Relaxed structures from a DFT study of CH adsorbed on Mo/N-terminated β-Mo2N(001)

They can include metastable forms and reference structures, such as a clean host or a free molecule. Learned potentials proposed many of the starting structures, and made any amorphous part.

A slab (CHMo72N36), relaxed in rev-vdW-DF2 with the first 72 atoms held:
110
Lattice="12.0037 0 0 -3.0009 9.0027 0 0 0 25" pbc="T T F"
Mo 1.511 1.5 6
Mo 7.512 1.5 6
Mo -1.49 4.501 6
Mo 4.511 4.501 6
Mo 1.51 7.502 6
Mo 7.512 7.502 6
N 0.01 0 6.094
N 6.012 0 6.094
N 3.011 3.001 6.094
N 9.013 3.001 6.094
N 0.01 6.002 6.094
N 6.012 6.002 6.094
Mo 4.511 1.5 6.188
Mo 10.513 1.5 6.188
Mo 1.511 4.501 6.188
Mo 7.512 4.501 6.188
Mo -1.49 7.502 6.188
Mo 4.511 7.502 6.188
Mo 3.011 0 7.997
Mo 9.013 0 7.997
Mo 0.01 3.001 7.997
Mo 6.012 3.001 7.997
Mo 3.011 6.002 7.997
Mo 9.013 6.002 7.997
N 1.511 1.5 8.091
N 7.512 1.5 8.091
N -1.49 4.501 8.091
N 4.511 4.501 8.091
N 1.51 7.502 8.091
N 7.512 7.502 8.091
Mo 0.01 0 8.185
Mo 6.012 0 8.185
Mo 3.011 3.001 8.185
Mo 9.013 3.001 8.185
Mo 0.01 6.002 8.185
Mo 6.012 6.002 8.185
Mo 4.511 1.5 9.993
Mo 10.513 1.5 9.993
Mo 1.511 4.501 9.993
Mo 7.512 4.501 9.993
Mo -1.49 7.502 9.993
Mo 4.511 7.502 9.993
N 3.011 0 10.088
N 9.013 0 10.088
N 0.01 3.001 10.088
N 6.012 3.001 10.088
N 3.011 6.002 10.088
N 9.013 6.002 10.088
Mo 1.511 1.5 10.182
Mo 7.512 1.5 10.182
Mo -1.49 4.501 10.182
Mo 4.511 4.501 10.182
Mo 1.51 7.502 10.182
Mo 7.512 7.502 10.182
Mo 0.01 0 11.99
Mo 6.012 0 11.99
Mo 3.011 3.001 11.99
Mo 9.013 3.001 11.99
Mo 0.01 6.002 11.99
Mo 6.012 6.002 11.99
N 4.511 1.5 12.084
N 10.513 1.5 12.084
N 1.511 4.501 12.084
N 7.512 4.501 12.084
N -1.49 7.502 12.084
N 4.511 7.502 12.084
Mo 3.011 0 12.178
Mo 9.013 0 12.178
Mo 0.01 3.001 12.178
Mo 6.012 3.001 12.178
Mo 3.011 6.002 12.178
Mo 9.013 6.002 12.178
N 6.013 0.006 14.059
N 3.011 2.992 14.059
N 9.002 3.01 14.081
N 0.025 5.98 14.051
N 5.999 6.022 14.052
N -2.977 8.991 14.081
Mo 1.51 1.49 14.175
Mo 7.513 1.509 14.175
Mo 10.514 1.501 14.186
Mo -1.487 4.483 14.167
Mo 1.567 4.545 14.244
Mo 4.501 4.508 14.152
Mo 7.5 4.525 14.245
Mo -1.479 7.478 14.244
Mo 1.524 7.493 14.152
Mo 4.455 7.459 14.244
Mo 7.513 7.518 14.168
Mo 4.512 1.501 14.275
Mo 6.023 3.022 15.992
Mo 0.008 6.012 16.048
Mo 3.012 6.002 15.994
Mo 6.01 5.994 16.049
Mo 9.013 6.002 15.989
Mo -0.001 8.98 15.991
Mo 9.104 0.099 16.069
Mo 11.903 0.103 16.084
Mo -0.08 2.901 16.07
Mo 9.123 2.898 16.085
Mo 3.015 3.01 16.058
Mo 3.005 8.996 16.058
N 1.569 1.486 16.324
N 7.455 1.514 16.324
N -1.487 4.548 16.322
N 4.5 4.515 16.334
N 1.521 7.49 16.333
N 7.509 7.456 16.323
C 10.513 1.5 17.077
H 10.514 1.499 18.194

A slab (CHMo72N36), relaxed in rev-vdW-DF2 with the first 72 atoms held:
110
Lattice="12.0037 0 0 -3.0009 9.0027 0 0 0 25" pbc="T T F"
Mo 1.511 1.5 6
Mo 7.512 1.5 6
Mo -1.49 4.501 6
Mo 4.511 4.501 6
Mo 1.51 7.502 6
Mo 7.512 7.502 6
N 0.01 0 6.094
N 6.012 0 6.094
N 3.011 3.001 6.094
N 9.013 3.001 6.094
N 0.01 6.002 6.094
N 6.012 6.002 6.094
Mo 4.511 1.5 6.188
Mo 10.513 1.5 6.188
Mo 1.511 4.501 6.188
Mo 7.512 4.501 6.188
Mo -1.49 7.502 6.188
Mo 4.511 7.502 6.188
Mo 3.011 0 7.997
Mo 9.013 0 7.997
Mo 0.01 3.001 7.997
Mo 6.012 3.001 7.997
Mo 3.011 6.002 7.997
Mo 9.013 6.002 7.997
N 1.511 1.5 8.091
N 7.512 1.5 8.091
N -1.49 4.501 8.091
N 4.511 4.501 8.091
N 1.51 7.502 8.091
N 7.512 7.502 8.091
Mo 0.01 0 8.185
Mo 6.012 0 8.185
Mo 3.011 3.001 8.185
Mo 9.013 3.001 8.185
Mo 0.01 6.002 8.185
Mo 6.012 6.002 8.185
Mo 4.511 1.5 9.993
Mo 10.513 1.5 9.993
Mo 1.511 4.501 9.993
Mo 7.512 4.501 9.993
Mo -1.49 7.502 9.993
Mo 4.511 7.502 9.993
N 3.011 0 10.088
N 9.013 0 10.088
N 0.01 3.001 10.088
N 6.012 3.001 10.088
N 3.011 6.002 10.088
N 9.013 6.002 10.088
Mo 1.511 1.5 10.182
Mo 7.512 1.5 10.182
Mo -1.49 4.501 10.182
Mo 4.511 4.501 10.182
Mo 1.51 7.502 10.182
Mo 7.512 7.502 10.182
Mo 0.01 0 11.99
Mo 6.012 0 11.99
Mo 3.011 3.001 11.99
Mo 9.013 3.001 11.99
Mo 0.01 6.002 11.99
Mo 6.012 6.002 11.99
N 4.511 1.5 12.084
N 10.513 1.5 12.084
N 1.511 4.501 12.084
N 7.512 4.501 12.084
N -1.49 7.502 12.084
N 4.511 7.502 12.084
Mo 3.011 0 12.178
Mo 9.013 0 12.178
Mo 0.01 3.001 12.178
Mo 6.012 3.001 12.178
Mo 3.011 6.002 12.178
Mo 9.013 6.002 12.178
N 6.023 0.001 14.05
N 9.018 3.006 14.049
N -2.993 8.998 14.049
Mo 1.527 1.466 14.138
Mo 7.557 1.461 14.097
N 3.025 3.002 14.098
Mo -1.492 4.5 14.148
N 0.018 6.002 14.062
N 5.995 5.982 14.067
Mo 7.512 7.512 14.12
Mo 1.507 7.505 14.159
Mo 4.493 1.495 14.268
Mo 10.49 1.488 14.257
Mo 1.532 4.501 14.268
Mo 4.545 4.483 14.277
Mo 7.517 4.532 14.257
Mo -1.485 7.504 14.261
Mo 4.538 7.528 14.263
Mo 0.011 0.026 16.048
Mo 9.008 0.008 15.985
Mo -0.006 3.002 15.954
Mo 5.945 2.955 16.038
Mo 8.967 3.026 16.042
Mo 2.981 6.026 15.987
Mo 9.013 6.004 15.964
Mo 0.001 8.984 15.973
Mo 3.01 8.991 16.042
Mo 2.896 2.937 16.114
Mo 0.012 5.983 16.056
Mo 6.06 6.081 16.073
N 7.505 1.493 16.29
N 10.501 4.494 16.316
N 1.486 7.517 16.337
N 7.548 7.54 16.305
N 1.477 1.48 16.359
N 4.597 4.716 16.571
C 4.481 3.583 17.422
H 4.484 3.762 18.506
